Relaxed structures: F-43m BeTe(110) on P63/mmc GaS(0001)

6 cells of BeTe(110) on 12 of GaS(0001), with [001] along [1-210]; the film is strained by +3.5% and −4.9% in the plane and +1.5% along its normal. The learned potential PET-MAD placed the film on the substrate, for up to three pairs of terminations. DFT then relaxed up to 6 Å on each side of the interface, with the rest of the substrate held and the rest of the film rigid, and the same atoms of each slab alone.

The interface (60 Be, 72 Ga, 72 S and 60 Te atoms), relaxed in r2SCAN+rVV10:
264
Lattice="-5.3676 -9.2969 0 10.7352 -6.198 0 0 0 56" pbc="T T F"
S 1.789 -13.426 6.944
S 5.368 -13.426 6.944
S -3.578 -10.327 6.944
S 0 -10.327 6.944
S 3.579 -10.327 6.944
S 7.157 -10.327 6.944
S -1.789 -7.228 6.944
S 1.789 -7.228 6.944
S 5.368 -7.228 6.944
S 8.946 -7.228 6.944
S 0 -4.129 6.944
S 3.579 -4.129 6.944
Ga 3.578 -14.459 8.024
Ga -1.789 -11.36 8.024
Ga 1.789 -11.36 8.024
Ga 5.368 -11.36 8.024
Ga -3.579 -8.261 8.024
Ga 0 -8.261 8.024
Ga 3.578 -8.261 8.024
Ga 7.157 -8.261 8.024
Ga -1.789 -5.162 8.024
Ga 1.789 -5.162 8.024
Ga 5.368 -5.162 8.024
Ga 0 -2.063 8.024
Ga 1.791 -11.363 10.47
Ga 5.37 -11.363 10.47
Ga -3.577 -8.264 10.47
Ga 0.002 -8.264 10.47
Ga 3.58 -8.264 10.47
Ga 7.159 -8.264 10.47
Ga -1.787 -5.165 10.47
Ga 1.791 -5.165 10.47
Ga 5.37 -5.165 10.47
Ga 8.948 -5.165 10.47
Ga 0.002 -2.067 10.47
Ga 3.58 -2.066 10.47
S 5.368 -13.429 11.546
S 0 -10.33 11.546
S 3.578 -10.33 11.546
S 7.157 -10.33 11.546
S -1.789 -7.231 11.546
S 1.789 -7.231 11.546
S 5.368 -7.231 11.546
S 8.946 -7.231 11.546
S 0 -4.132 11.546
S 3.578 -4.132 11.546
S 7.157 -4.132 11.546
S 1.789 -1.033 11.546
S 1.789 -11.363 14.697
S 5.368 -11.363 14.697
S -3.578 -8.264 14.697
S 0 -8.264 14.697
S 3.578 -8.264 14.697
S 7.157 -8.264 14.697
S -1.789 -5.165 14.697
S 1.789 -5.165 14.697
S 5.368 -5.165 14.697
S 8.946 -5.165 14.697
S 0 -2.066 14.697
S 3.578 -2.066 14.697
Ga 5.368 -13.429 15.771
Ga 0 -10.33 15.771
Ga 3.578 -10.33 15.771
Ga 7.157 -10.33 15.771
Ga -1.789 -7.231 15.771
Ga 1.789 -7.231 15.771
Ga 5.368 -7.231 15.771
Ga 8.946 -7.231 15.771
Ga 0 -4.132 15.771
Ga 3.578 -4.132 15.771
Ga 7.157 -4.132 15.771
Ga 1.789 -1.033 15.771
Ga 5.368 -13.429 18.208
Ga 0 -10.33 18.208
Ga 3.578 -10.33 18.208
Ga 7.157 -10.33 18.208
Ga -1.789 -7.231 18.208
Ga 1.789 -7.231 18.208
Ga 5.368 -7.231 18.208
Ga 8.946 -7.231 18.208
Ga 0 -4.132 18.208
Ga 3.578 -4.132 18.208
Ga 7.157 -4.132 18.208
Ga 1.789 -1.033 18.208
S 1.789 -11.363 19.281
S 5.368 -11.363 19.281
S -3.578 -8.264 19.281
S 0 -8.264 19.281
S 3.578 -8.264 19.281
S 7.157 -8.264 19.281
S -1.789 -5.165 19.281
S 1.789 -5.165 19.281
S 5.368 -5.165 19.281
S 8.946 -5.165 19.281
S 0 -2.066 19.281
S 3.578 -2.066 19.281
S 5.368 -13.429 22.433
S 0 -10.33 22.433
S 3.578 -10.33 22.433
S 7.157 -10.33 22.433
S -1.789 -7.231 22.433
S 1.789 -7.231 22.433
S 5.368 -7.231 22.433
S 8.946 -7.231 22.433
S 0 -4.132 22.433
S 3.578 -4.132 22.433
S 7.157 -4.132 22.433
S 1.789 -1.033 22.433
Ga 1.792 -11.363 23.511
Ga 5.366 -11.362 23.508
Ga -3.576 -8.263 23.503
Ga -0.003 -8.262 23.496
Ga 3.579 -8.266 23.509
Ga 7.158 -8.263 23.513
Ga -1.79 -5.168 23.501
Ga 1.793 -5.165 23.5
Ga 5.367 -5.165 23.51
Ga 8.946 -5.166 23.511
Ga -0.004 -2.063 23.494
Ga 3.579 -2.069 23.499
Ga 5.365 -11.365 25.95
Ga -3.569 -8.262 25.938
Ga -0.013 -8.259 25.923
Ga -1.786 -5.176 25.934
Ga 1.8 -5.162 25.933
Ga -0.012 -2.061 25.92
Ga 3.581 -2.078 25.93
Ga 1.791 -11.361 25.956
Ga 3.579 -8.269 25.953
Ga 7.157 -8.262 25.96
Ga 5.363 -5.166 25.954
Ga 8.947 -5.168 25.957
S 5.381 -13.434 27.014
S -0.01 -10.317 26.996
S 3.579 -10.33 27.043
S 7.165 -10.342 27.013
S -1.786 -7.231 27.027
S 1.774 -7.232 26.996
S 5.364 -7.23 27.032
S 8.951 -7.233 27.037
S 0.006 -4.125 26.978
S 3.576 -4.13 27.032
S 7.153 -4.133 27.029
S 1.785 -1.045 26.98
Te 3.829 -13.635 30.541
Te 0.266 -11.581 30.546
Te 6.526 -8.98 30.539
Te 2.955 -6.91 30.542
Te -3.307 -9.483 30.553
Te -0.644 -4.865 30.56
Be 4.205 -8.872 31.138
Be 0.63 -6.812 31.148
Be 10.467 -6.286 31.141
Be 3.31 -2.155 31.143
Be 7.77 -10.941 31.152
Be 6.882 -4.237 31.153
Be 4.445 -12.58 32.667
Be 0.873 -10.516 32.668
Te 3.333 -10.382 32.741
Be -2.705 -8.441 32.679
Te -0.244 -8.321 32.747
Be 7.133 -7.931 32.669
Te 9.595 -7.799 32.741
Be 3.557 -5.863 32.671
Be -0.025 -3.798 32.673
Te 2.436 -3.667 32.743
Te 6.904 -12.449 32.752
Te 6.014 -5.74 32.754
Te 3.783 -13.731 34.736
Te 0.207 -11.667 34.737
Te -3.373 -9.6 34.739
Te 6.468 -9.083 34.737
Te 2.89 -7.016 34.737
Te -0.688 -4.952 34.738
Be 7.591 -11.267 34.771
Be 4.013 -9.203 34.767
Be 0.437 -7.138 34.769
Be 10.275 -6.62 34.767
Be 6.698 -4.555 34.771
Be 3.12 -2.488 34.768
Be 4.457 -12.568 36.769
Te 6.912 -12.448 36.768
Be 0.878 -10.502 36.769
Te 3.333 -10.382 36.768
Be -2.7 -8.436 36.769
Te -0.245 -8.316 36.768
Be 7.14 -7.919 36.769
Te 9.596 -7.799 36.768
Be 3.562 -5.854 36.769
Te 6.017 -5.734 36.768
Be -0.016 -3.788 36.769
Te 2.439 -3.668 36.768
Te 3.781 -13.739 38.793
Te 0.202 -11.673 38.793
Be 7.588 -11.277 38.794
Te -3.376 -9.607 38.793
Be 4.009 -9.211 38.794
Te 6.465 -9.091 38.793
Be 0.431 -7.145 38.794
Te 2.886 -7.025 38.793
Be 10.271 -6.628 38.794
Te -0.692 -4.959 38.793
Be 6.693 -4.562 38.794
Be 3.115 -2.496 38.794
Be 4.457 -12.568 40.819
Te 6.912 -12.448 40.818
Be 0.878 -10.502 40.819
Te 3.333 -10.382 40.818
Be -2.7 -8.436 40.819
Te -0.245 -8.316 40.818
Be 7.14 -7.919 40.819
Te 9.596 -7.799 40.818
Be 3.562 -5.854 40.819
Te 6.017 -5.734 40.818
Be -0.016 -3.788 40.819
Te 2.439 -3.668 40.818
Te 3.781 -13.739 42.843
Te 0.202 -11.673 42.843
Be 7.588 -11.277 42.843
Te -3.376 -9.607 42.843
Be 4.009 -9.211 42.843
Te 6.465 -9.091 42.843
Be 0.431 -7.145 42.843
Te 2.886 -7.025 42.843
Be 10.271 -6.628 42.843
Te -0.692 -4.959 42.843
Be 6.693 -4.562 42.843
Be 3.115 -2.496 42.843
Be 4.465 -12.553 44.834
Be 0.887 -10.487 44.834
Be -2.692 -8.421 44.834
Be 7.149 -7.904 44.834
Be 3.57 -5.838 44.834
Be -0.008 -3.772 44.834
Te 6.919 -12.437 44.87
Te 3.341 -10.371 44.87
Te -0.238 -8.305 44.87
Te 9.603 -7.788 44.87
Te 6.024 -5.722 44.87
Te 2.446 -3.656 44.87
Te 3.785 -13.73 46.852
Te 0.207 -11.664 46.852
Be 7.582 -11.283 46.949
Te -3.371 -9.598 46.852
Be 4.004 -9.217 46.949
Te 6.469 -9.082 46.852
Be 0.425 -7.151 46.949
Te 2.891 -7.016 46.852
Be 10.266 -6.634 46.949
Te -0.688 -4.95 46.852
Be 6.687 -4.568 46.949
Be 3.109 -2.502 46.949
Be 4.664 -12.203 48.439
Be 1.085 -10.137 48.439
Be -2.493 -8.071 48.439
Be 7.348 -7.555 48.439
Be 3.769 -5.489 48.439
Be 0.191 -3.423 48.439
Te 6.978 -12.329 49.071
Te 3.4 -10.264 49.071
Te -0.179 -8.198 49.071
Te 9.662 -7.681 49.071
Te 6.083 -5.615 49.071
Te 2.505 -3.549 49.071

The strained slab of F-43m BeTe(110) alone (60 Be and 60 Te atoms), relaxed in r2SCAN+rVV10:
120
Lattice="-5.3676 -9.2969 0 10.7352 -6.198 0 0 0 32" pbc="T T F"
Te 3.842 -13.628 6.736
Te 0.264 -11.563 6.737
Te -3.315 -9.498 6.736
Te 6.526 -8.979 6.737
Te 2.95 -6.912 6.736
Te -0.63 -4.848 6.737
Be 7.79 -10.919 7.371
Be 4.212 -8.854 7.37
Be 0.635 -6.787 7.37
Be 10.473 -6.271 7.369
Be 6.896 -4.205 7.369
Be 3.317 -2.141 7.369
Be 4.449 -12.582 8.857
Be 0.868 -10.515 8.858
Be -2.711 -8.451 8.859
Be 7.131 -7.931 8.858
Be 3.554 -5.866 8.857
Be -0.026 -3.799 8.857
Te 6.914 -12.448 8.953
Te 3.334 -10.383 8.953
Te -0.246 -8.315 8.953
Te 9.596 -7.798 8.953
Te 6.018 -5.732 8.952
Te 2.439 -3.669 8.953
Te 3.783 -13.737 10.934
Te 0.205 -11.672 10.934
Te -3.374 -9.608 10.936
Te 6.466 -9.089 10.935
Te 2.888 -7.021 10.934
Te -0.689 -4.957 10.934
Be 7.591 -11.271 10.971
Be 4.012 -9.204 10.97
Be 0.434 -7.14 10.97
Be 10.274 -6.622 10.972
Be 6.696 -4.557 10.971
Be 3.117 -2.492 10.971
Be 4.452 -12.576 12.963
Te 6.907 -12.456 12.962
Be 0.874 -10.51 12.963
Te 3.329 -10.39 12.962
Be -2.705 -8.444 12.963
Te -0.249 -8.324 12.962
Be 7.136 -7.928 12.963
Te 9.591 -7.808 12.962
Be 3.558 -5.862 12.963
Te 6.013 -5.742 12.962
Be -0.021 -3.796 12.963
Te 2.434 -3.676 12.962
Te 3.776 -13.748 14.986
Te 0.198 -11.682 14.986
Be 7.583 -11.285 14.987
Te -3.381 -9.616 14.986
Be 4.005 -9.219 14.987
Te 6.46 -9.099 14.986
Be 0.426 -7.153 14.987
Te 2.882 -7.033 14.986
Be 10.267 -6.637 14.987
Te -0.697 -4.967 14.986
Be 6.689 -4.571 14.987
Be 3.11 -2.505 14.987
Be 4.452 -12.576 17.012
Te 6.907 -12.456 17.011
Be 0.874 -10.51 17.012
Te 3.329 -10.39 17.011
Be -2.705 -8.444 17.012
Te -0.249 -8.324 17.011
Be 7.136 -7.928 17.012
Te 9.591 -7.808 17.011
Be 3.558 -5.862 17.012
Te 6.013 -5.742 17.011
Be -0.021 -3.796 17.012
Te 2.434 -3.676 17.011
Te 3.776 -13.748 19.036
Te 0.198 -11.682 19.036
Be 7.583 -11.285 19.037
Te -3.381 -9.616 19.036
Be 4.005 -9.219 19.037
Te 6.46 -9.099 19.036
Be 0.426 -7.153 19.037
Te 2.882 -7.033 19.036
Be 10.267 -6.637 19.037
Te -0.697 -4.967 19.036
Be 6.689 -4.571 19.037
Be 3.11 -2.505 19.037
Be 4.461 -12.561 21.027
Be 0.882 -10.495 21.027
Be -2.696 -8.429 21.027
Be 7.144 -7.913 21.027
Be 3.566 -5.847 21.027
Be -0.012 -3.781 21.027
Te 6.915 -12.445 21.063
Te 3.336 -10.379 21.063
Te -0.242 -8.313 21.063
Te 9.598 -7.797 21.063
Te 6.02 -5.731 21.063
Te 2.442 -3.665 21.063
Te 3.781 -13.739 23.045
Te 0.203 -11.673 23.045
Te -3.376 -9.607 23.045
Te 6.465 -9.09 23.045
Te 2.886 -7.024 23.045
Te -0.692 -4.958 23.045
Be 7.578 -11.291 23.142
Be 3.999 -9.225 23.142
Be 0.421 -7.159 23.142
Be 10.261 -6.643 23.142
Be 6.683 -4.577 23.142
Be 3.105 -2.511 23.142
Be 4.659 -12.211 24.632
Be 1.081 -10.146 24.632
Be -2.498 -8.08 24.632
Be 7.343 -7.563 24.632
Be 3.765 -5.497 24.632
Be 0.186 -3.431 24.632
Te 6.974 -12.338 25.265
Te 3.395 -10.272 25.265
Te -0.183 -8.206 25.265
Te 9.657 -7.689 25.265
Te 6.079 -5.623 25.265
Te 2.501 -3.557 25.265
